Relaxed structures: amorphous Hf70Al22Zr8 oxide

A learned potential made each cell by melting and quenching, and DFT then relaxed it at 0 K.

A cell of the glass, with its volume free (Al8Hf24O66Zr3), relaxed in r2SCAN+rVV10:
101
Lattice="10.7179 0 0 0 10.7179 0 0 0 10.7179" pbc="T T T"
Al 7.937 7.055 0.008
O 4.045 0.28 0.25
O 8.927 8.462 0.18
Hf 2.957 5.726 0.361
O 5.043 5.859 0.443
O 5.518 8.824 0.515
Hf 6.392 4.372 0.648
Hf 8.586 1.631 0.793
O 5.045 2.922 0.804
O 9.899 0.027 1.007
O 6.852 0.485 1.166
O 1.162 5.217 1.335
Hf 0.933 0.977 1.468
O 10.318 2.521 1.483
O 7.165 6.431 1.498
O 0.154 7.652 1.525
O 1.994 9.9 1.489
O 3.334 7.594 1.593
Al 9.595 9.136 1.693
O 2.566 2.313 1.809
Hf 5.462 7.619 2.049
O 3.443 4.655 2.177
Al 1.864 3.891 2.294
O 8.95 4.499 2.446
O 6.177 4.174 2.727
Hf 1.753 8.307 2.692
O 8.146 9.199 2.685
Zr 4.537 2.922 2.841
Hf 10.514 5.756 2.781
O 8.173 1.752 2.856
Hf 6.995 0.098 3.177
O 5.338 9.347 3.161
O 10.656 9.389 3.313
O 0.371 1.275 3.53
O 0.715 4.05 3.583
O 9.055 6.922 3.58
O 5.297 1.157 3.696
Hf 9.738 2.829 3.673
Hf 7.593 5.407 3.71
O 1.063 6.859 3.994
O 6.328 7.008 4.076
O 2.515 9.152 4.362
O 2.769 0.972 4.58
Hf 9.015 8.732 4.569
Hf 4.269 10.29 4.624
O 3.749 3.441 4.673
O 3.723 6.484 4.673
Zr 1.006 10.662 4.823
O 9.173 4.586 4.851
O 7.755 10.216 5.006
O 6.69 4.525 5.4
O 9.223 2.067 5.556
Zr 4.645 5.032 5.683
Hf 2.147 7.064 5.757
Al 6.398 7.58 5.786
O 5.304 8.964 5.943
O 10.503 9.261 5.889
O 8.215 7.49 6.099
Hf 3.07 2.122 6.346
Hf 8.352 3.664 6.44
O 4.438 0.557 6.451
O 1.317 0.62 6.728
O 0.503 6.176 6.808
O 1.428 3.297 6.935
O 5.667 6.475 6.939
O 2.294 8.63 6.933
O 3.122 5.744 7.044
O 4.453 3.47 7.105
O 6.957 2.337 7.199
Al 9.489 6.706 7.153
Al 5.159 9.981 7.381
Hf 8.277 0.842 7.767
O 8.843 5.177 7.781
Hf 0.715 9.466 7.767
O 6.755 10.237 8.053
O 9.264 2.694 8.165
Al 5.696 2.98 8.218
Hf 1.63 4.949 8.16
O 10.157 0.273 8.325
O 10.033 7.994 8.265
O 2.788 1.78 8.392
Hf 0.645 1.982 8.413
Hf 5.279 6.323 8.92
O 4.44 9.614 8.905
O 6.019 4.425 9.201
O 5.256 1.687 9.279
O 0.303 3.857 9.292
Al 9.272 4.283 9.38
O 6.873 7.219 9.389
O 7.902 0.909 9.711
O 3.076 4.216 9.745
O 1.38 6.251 9.703
O 3.647 7.228 9.695
O 1.38 9.03 9.695
Hf 10.673 7.514 10.137
Hf 6.011 10.659 10.094
O 1.36 1.466 10.295
Hf 3.443 2.096 10.268
O 9.277 5.941 10.254
Hf 3.338 9.108 10.542
O 8.132 3.502 10.628

A cell of the glass, with its volume free (Al8Hf25O66Zr2), relaxed in r2SCAN+rVV10:
101
Lattice="10.6216 0 0 0 10.6216 0 0 0 10.6216" pbc="T T T"
Hf 8.59 7.356 0.059
O 4.893 10.171 0.318
Hf 9.541 2.842 0.475
Hf 6.806 4.674 0.595
O 6.443 2.04 0.652
O 0.167 4.37 0.773
Zr 6.938 0.12 0.931
O 2.779 2.758 1.061
O 10.288 7.103 1.204
O 4.989 7.817 1.252
O 7.477 6.397 1.462
O 2.285 8.484 1.515
O 2.933 0.36 1.602
O 2.459 5.403 1.551
Al 3.905 9.271 1.554
O 10.573 1.845 1.85
O 8.209 3.708 1.87
O 5.566 4.193 2.152
Hf 0.595 5.555 2.403
O 8.187 0.95 2.486
Hf 3.566 4.03 2.581
O 7.106 9.243 2.585
Hf 1.781 1.556 2.773
O 0.478 10.305 2.751
Hf 6.348 7.44 2.91
Hf 6.91 2.743 3.115
Al 9.802 0.793 3.215
O 5.936 0.936 3.24
O 1.546 3.607 3.252
O 3.898 9.406 3.319
Hf 1.82 9.078 3.438
O 1.429 7.073 3.466
O 3.696 2.268 3.759
Al 7.321 10.444 3.878
O 7.692 6.742 4.158
O 3.722 4.994 4.323
O 0.068 1.812 4.435
O 0.079 5.115 4.43
Hf 4.411 0.349 4.525
O 5.072 7.517 4.477
O 2.284 0.237 4.625
O 8.928 10.536 4.636
O 8.097 2.434 4.814
O 5.991 3.586 4.779
Al 0.673 3.449 4.919
O 0.717 8.866 5.214
O 6.215 9.98 5.18
Al 4.224 6.272 5.42
Hf 0.855 6.825 5.392
Zr 4.171 3.411 5.785
Al 7.737 6.408 5.849
O 2.124 3.057 6.012
O 2.817 7.315 5.977
Hf 9.287 1.251 6.127
Al 7.195 3.327 6.148
O 4.669 1.478 6.253
O 5.941 6.221 6.312
O 9.616 6.784 6.284
O 3.909 9.719 6.322
Hf 5.696 8.452 6.446
O 10.296 3.22 6.565
O 8.109 4.803 6.581
Hf 1.881 9.95 6.56
O 7.607 8.002 6.849
O 3.787 5.133 6.868
O 0.479 0.756 7.146
O 1.12 5.742 7.055
O 7.832 2.044 7.365
O 5.837 3.549 7.373
Hf 9.909 5.045 7.614
O 9.053 10.222 7.577
Al 4.522 0.351 7.655
Hf 9.427 8.256 7.7
Hf 1.347 2.514 7.842
O 0.978 8.497 7.762
O 4.688 7.362 8.016
O 2.769 0.56 8.097
Hf 2.627 6.851 8.112
O 5.654 9.65 8.172
Hf 5.336 5.35 8.291
O 0.634 4.192 8.814
O 9.127 6.541 8.881
O 4.971 1.342 9.095
Hf 6.653 2.411 9.107
O 2.73 2.847 9.249
Hf 10.093 0.197 9.25
O 3.558 5.478 9.342
O 0.002 2.059 9.5
O 3.14 8.4 9.59
O 6.472 6.436 9.735
O 1.328 6.504 9.701
O 8.155 3.805 9.831
O 5.562 3.979 9.814
Hf 5.312 8.298 9.81
O 9.858 8.825 9.793
O 1.321 10.451 10.125
O 8.463 0.891 10.272
Hf 3.172 1.081 10.283
Hf 2.018 4.524 10.288
Hf 1.265 8.351 10.481
O 7.281 8.922 10.477

A cell of the glass, with its volume free (Al8Hf24O66Zr3), relaxed in r2SCAN+rVV10:
101
Lattice="10.6863 0 0 0 10.6863 0 0 0 10.6863" pbc="T T T"
O 4.93 7.608 0.146
Al 3.919 9.093 0.124
O 7.041 9.672 0.071
O 7.112 3.848 0.276
Hf 0.84 8.239 0.307
Hf 8.947 2.947 0.432
Hf 4.489 1.329 0.477
Hf 0.404 5.085 0.916
O 4.156 5.14 0.922
O 7.432 7.109 0.89
Hf 6.072 5.577 1.024
O 2.647 1.683 1.1
O 2.376 9.337 1.105
O 0.36 2.827 1.165
O 10.23 6.9 1.213
O 2.106 6.677 1.267
O 10.244 9.388 1.499
O 4.703 10.184 1.505
O 8.671 1.276 1.69
Hf 6.847 0.227 1.752
O 9.248 4.369 1.858
O 5.611 1.966 2
Hf 8.861 7.887 2.231
Al 9.835 0.13 2.5
O 6.531 4.421 2.65
O 1.326 4.589 2.697
Hf 1.848 2.628 2.798
Hf 3.076 5.707 2.83
O 8.065 9.711 2.827
O 0.877 0.695 2.858
Hf 2.785 10.082 2.902
O 4.839 6.655 3.075
Al 5.391 3.215 3.203
O 3.694 3.712 3.169
Al 8.196 4.719 3.176
O 8.005 6.435 3.378
O 3.296 1.071 3.782
O 6.17 0.438 3.926
O 9.899 7.832 4.064
O 4.113 9.206 4.243
O 9.564 0.296 4.331
O 1.519 9.477 4.358
O 2.235 6.643 4.463
Al 5.062 7.687 4.484
O 1.147 2.537 4.7
O 8.643 4.23 4.747
O 6.695 8.258 4.759
O 5.889 3.281 4.913
Hf 0.657 0.523 5.087
Hf 7.651 10.468 5.113
Hf 4.59 0.234 5.291
Hf 8.302 7.146 5.289
Zr 0.853 7.811 5.327
O 3.082 4.515 5.866
Al 4.531 3.612 5.996
O 4.646 6.811 6.005
O 8.096 1.65 6.111
O 3.869 2.014 6.158
Hf 7.532 3.655 6.225
O 8.481 8.995 6.191
Hf 1.232 3.534 6.506
O 6.113 10.376 6.52
O 7.424 5.831 6.61
Al 2.941 6.171 6.6
O 9.996 7.065 6.643
O 0.395 9.593 6.677
O 0.36 1.504 6.835
O 2.25 7.814 6.888
O 3.291 10.422 6.913
O 1.243 5.472 7.139
O 9.965 3.838 7.215
O 5.614 4.161 7.3
Zr 5.771 6.424 7.727
Hf 9.349 1.78 7.822
Hf 9.448 8.803 7.94
Hf 3.609 1.429 8.09
O 5.666 1.589 8.063
O 2.15 2.896 8.138
Hf 1.977 9.393 8.094
O 3.767 5.981 8.233
O 7.871 3.129 8.316
Hf 10.255 5.684 8.368
O 8.476 10.623 8.35
O 6.383 8.295 8.569
Hf 6.457 10.547 8.758
O 8.983 7.179 8.957
O 2.09 0.562 9.21
Hf 6.114 3.328 9.243
O 0.271 9.158 9.271
O 6.017 5.502 9.557
O 4.487 10.448 9.641
O 10.11 1.864 9.689
O 4.163 2.708 9.746
O 0.927 6.444 9.742
O 2.742 8.243 9.653
O 9.878 4.472 10.002
Zr 1.429 2.343 10.125
Hf 3.061 6.063 10.107
Al 6.61 8.037 10.331
O 6.548 1.366 10.39
O 1.98 4.308 10.436

A cell of the glass, with its volume free (Al6Hf24O63Zr3), relaxed in r2SCAN+rVV10:
96
Lattice="10.3833 0 0 0 10.3833 0 0 0 10.3833" pbc="T T T"
Hf 4.57 8.697 0.1
O 2.857 7.49 0.191
Al 3.162 1.81 0.31
O 2.611 3.692 0.314
O 5.277 4.482 0.297
O 1.209 9.618 0.256
O 9.124 1.48 0.389
Hf 3.604 5.577 0.43
Al 5.959 2.801 0.601
Al 6.554 5.709 0.597
O 10.179 4.613 0.791
O 6.664 0.967 1.018
O 7.454 4.009 1.082
O 3.628 0.239 1.208
O 1.477 1.665 1.271
Al 0.349 6.267 1.274
O 5.581 8.918 1.734
O 1.829 5.535 1.989
O 6.946 6.631 2.047
Hf 8.427 0.66 2.234
O 5.018 2.585 2.213
Hf 0.954 3.474 2.157
Hf 1.714 10.091 2.168
O 9.787 7.198 2.409
O 4.282 6.059 2.47
Hf 5.2 0.433 2.618
O 9.785 2.2 2.812
O 10.018 9.873 2.765
O 1.719 8.315 3.193
O 9.88 4.694 3.346
Hf 5.378 7.61 3.266
Hf 8.329 6.146 3.382
O 6.949 10.048 3.396
O 7.312 1.967 3.562
O 4.134 9.271 3.648
O 2.215 3.531 3.785
Al 10.354 8.374 3.758
O 2.147 0.628 3.911
O 7.218 4.49 3.87
Hf 2.841 5.516 3.853
Hf 5.567 3.375 4.094
Hf 8.778 3.236 4.234
O 4.834 1.43 4.511
O 6.798 6.995 4.545
O 4.032 7.054 4.866
O 9.307 7.291 4.869
O 4.291 4.605 5.106
O 1.596 6.44 5.105
Hf 2.703 8.711 5.057
Hf 6.89 0.776 5.324
O 8.465 9.78 5.34
Hf 2.788 1.67 5.43
O 0.683 9.137 5.368
O 8.893 1.779 5.75
O 5.945 9.373 5.726
O 9.26 4.414 5.84
O 6.412 2.803 5.895
Zr 7.544 8.102 6.061
O 3.355 10.305 6.244
Zr 0.054 6.074 6.314
O 0.986 1.684 6.424
Hf 9.971 10.378 6.553
Hf 4.309 6.094 6.85
O 3.616 2.798 7.135
O 3.107 7.811 7.105
Hf 9.863 3.014 7.186
O 1.058 4.42 7.173
O 8.369 6.598 7.24
O 5.718 7.431 7.276
O 6.193 0.781 7.454
Hf 4.824 9.364 7.463
O 5.844 4.81 7.642
O 0.321 7.339 7.791
O 8.406 9.185 7.754
Zr 5.563 2.715 7.859
Al 7.398 5.445 8.094
O 9.209 1.205 8.219
O 0.678 9.815 8.2
O 8.55 4.137 8.303
Hf 2.283 3.524 8.564
O 3.29 5.359 8.608
Hf 1.769 8.273 8.993
O 3.445 9.468 8.959
O 0.322 2.983 9.139
O 2.288 1.526 9.168
Hf 8.998 7.762 9.151
O 5.983 9.391 9.21
Hf 7.525 0.359 9.321
O 7.037 2.472 9.392
Hf 0.474 0.854 9.661
O 7.73 6.21 9.692
O 4.652 2.191 9.777
Hf 8.847 3.437 10.183
O 0.257 7.174 10.176
O 5.243 6.837 10.338
O 8.596 9.351 10.332

A cell of the glass, with its volume free (Al8Hf24O66Zr3), relaxed in r2SCAN+rVV10:
101
Lattice="10.8152 0 0 0 10.8152 0 0 0 10.8152" pbc="T T T"
O 9.364 2.512 0.317
Hf 6.738 6.088 0.326
O 5.439 1.882 0.672
Zr 7.59 1.566 0.785
O 8.248 10.516 0.817
O 2.041 9.525 0.927
O 8.752 5.776 1.001
Hf 4.316 9.837 1.002
O 2.242 2.683 1.175
O 7.126 3.732 1.155
O 7.165 7.935 1.286
Hf 1.887 0.676 1.424
Hf 5.11 3.739 1.394
O 0.208 4.243 1.396
O 3.953 7.954 1.518
Hf 1.687 7.641 1.581
Hf 9.034 3.978 1.858
O 5.668 5.641 2.041
O 2.586 5.821 2.026
O 5.892 10.245 2.273
O 3.576 0.326 2.519
O 0.386 0.831 2.595
Hf 1.9 4.083 2.594
O 0.058 7.724 2.62
O 8.546 1.947 2.765
O 3.933 3.737 3.092
Hf 4.243 6.633 3.108
Hf 7.188 8.856 3.074
Al 9.638 0.612 3.226
O 9.002 9.786 3.359
O 8.431 4.405 3.741
O 6.157 2.244 3.807
O 2.587 7.689 3.864
O 5.536 7.97 3.904
Hf 5.105 0.401 4.008
O 8.061 7.315 4.244
Hf 10.02 8.287 4.338
O 1.421 3.993 4.429
O 4.96 5.623 4.788
O 6.681 10.169 4.799
O 9.699 1.248 4.889
Hf 8.063 2.589 4.875
Hf 4.88 3.565 5.013
O 0.628 9.529 5.028
Al 8.768 5.556 5.104
O 3.726 10.217 5.198
O 10.328 6.455 5.26
O 4.412 1.685 5.497
Hf 2.529 8.637 5.607
Hf 6.055 7.09 5.705
O 1.857 1.79 6.018
O 6.602 3.518 6.002
Al 1.848 3.56 6.048
O 9.248 3.981 5.979
Zr 0.28 0.518 6.208
O 9.017 9.008 6.23
Al 3.274 0.703 6.411
O 7.574 5.921 6.382
O 4.119 7.702 6.408
Al 7.446 9.906 6.456
O 7.756 0.912 6.617
O 3.484 3.993 6.574
Al 0.391 6.237 6.756
O 0.795 4.571 7.019
O 1.993 10.306 7.047
O 1.529 7.5 7.098
O 6.316 8.615 7.09
O 10.553 2.085 7.587
Al 10.061 3.751 7.598
O 5.395 5.839 7.749
Hf 6.968 4.494 7.853
O 10.315 10.659 7.922
O 3.792 0.744 8.109
O 10.084 6.662 8.052
O 8.43 3.187 8.249
Hf 9.73 8.734 8.182
Hf 8.73 1.186 8.302
Hf 4.757 7.713 8.379
O 8.034 9.915 8.547
O 5.434 3.157 8.578
Hf 3.824 4.488 8.64
O 3.169 6.377 8.892
Al 1.856 7.57 9.042
O 0.732 8.963 9.127
Hf 2.074 10.531 9.121
O 3.243 8.83 9.227
O 10.495 4.334 9.326
O 2.351 3.432 9.393
Hf 5.107 1.294 9.533
O 7.782 5.47 9.468
O 7.172 1.329 9.625
O 6.09 7.557 9.88
O 9.031 8.002 9.971
Zr 9.841 6.101 10.095
O 5.606 10.141 10.228
O 0.902 0.999 10.322
Hf 7.419 9.183 10.411
Hf 0.709 3.008 10.48
O 4.909 4.806 10.549
O 3.412 0.485 10.587
O 0.997 6.869 10.584

A cell of the glass, with its volume free (Al8Hf24O66Zr3), relaxed in r2SCAN+rVV10:
101
Lattice="10.6876 0 0 0 10.6876 0 0 0 10.6876" pbc="T T T"
Hf 7.359 9.496 0.004
Hf 7.947 1.993 0.106
O 8.204 4.253 0.194
O 3.592 6.834 0.211
Al 3.772 9.848 0.329
Hf 2.776 2.562 0.589
Hf 1.603 6.18 0.572
O 1.458 4.134 0.679
O 10.271 5.858 0.651
O 1.309 1.219 0.933
Zr 8.346 6.476 0.95
O 0.951 8.133 0.879
O 4.074 0.779 0.977
O 6.779 0.496 1.074
O 6.075 6.002 1.241
O 6.559 3.014 1.597
O 7.511 8.365 1.707
O 9.227 2.287 1.807
O 3.667 8.982 1.863
Hf 4.494 7.031 1.996
O 10.093 9.843 1.996
Hf 5.4 1.476 2.249
Zr 0.073 1.087 2.411
O 2.227 6.523 2.478
O 3.638 2.618 2.631
O 8.387 5.375 2.699
Al 8.773 8.964 2.785
Hf 1.008 8.331 2.943
Hf 8.003 3.452 3.004
O 9.738 7.494 2.997
O 4.355 5.574 3.344
O 1.728 10.26 3.354
O 5.266 8.178 3.541
O 1 2.461 3.788
O 5.352 0.358 3.893
Hf 3.723 9.655 3.861
Al 2.772 2.484 4.17
O 10.065 0.595 4.282
O 7.66 1.866 4.315
O 6.415 4.002 4.256
O 2.613 8.009 4.35
O 8.034 9.414 4.286
O 0.538 5.606 4.369
Al 5.735 5.571 4.434
Hf 9.204 6.154 4.485
Hf 2.711 5.963 4.6
O 7.15 6.643 4.604
O 9.191 4.066 4.696
Al 0.392 3.847 4.831
O 0.247 8.766 4.91
O 3.206 0.907 4.987
O 2.45 3.976 5.092
Hf 6.43 8.514 5.131
Hf 1.023 0.043 5.406
Hf 8.474 0.403 5.514
O 4.604 9.386 5.732
O 4.629 5.992 5.768
Al 4.997 0.551 5.865
Hf 7.194 3.223 6.013
O 6.695 10.331 6.335
O 9.394 7.062 6.38
O 5.557 2.18 6.473
O 0.24 3.558 6.547
O 1.869 6.297 6.527
O 10.049 0.014 6.698
Hf 0.638 7.876 6.675
O 8.544 2.022 6.843
O 1.892 9.46 6.81
O 1.548 1.362 6.914
O 6.927 4.871 7
O 6.508 7.604 7.02
Al 5.649 6.045 7.222
O 3.591 3.735 7.613
Hf 1.802 4.451 7.557
O 4.437 0.351 7.732
Hf 10.396 1.867 7.802
Hf 5.532 9.232 8.021
O 4.057 7.957 8.167
Hf 2.329 0.073 8.341
Hf 8.692 7.26 8.424
Hf 4.669 2.405 8.503
O 10.547 8.344 8.497
O 9.803 5.56 8.675
O 7.457 9.099 8.721
O 5.06 5.617 8.827
O 0.936 3.281 8.931
O 0.454 0.36 9.054
O 2.037 5.857 9.167
Al 3.642 6.624 9.167
O 3.077 1.637 9.446
O 9.329 2.485 9.442
O 6.497 2.629 9.443
O 7.409 6.379 9.757
O 2.361 9.61 9.997
Hf 10.207 4.24 10.053
O 5.303 9.475 10.124
Hf 10.68 9.494 10.287
Zr 6.148 4.659 10.378
O 9.072 8.138 10.446
O 8.904 0.095 10.473
O 4.358 3.607 10.465
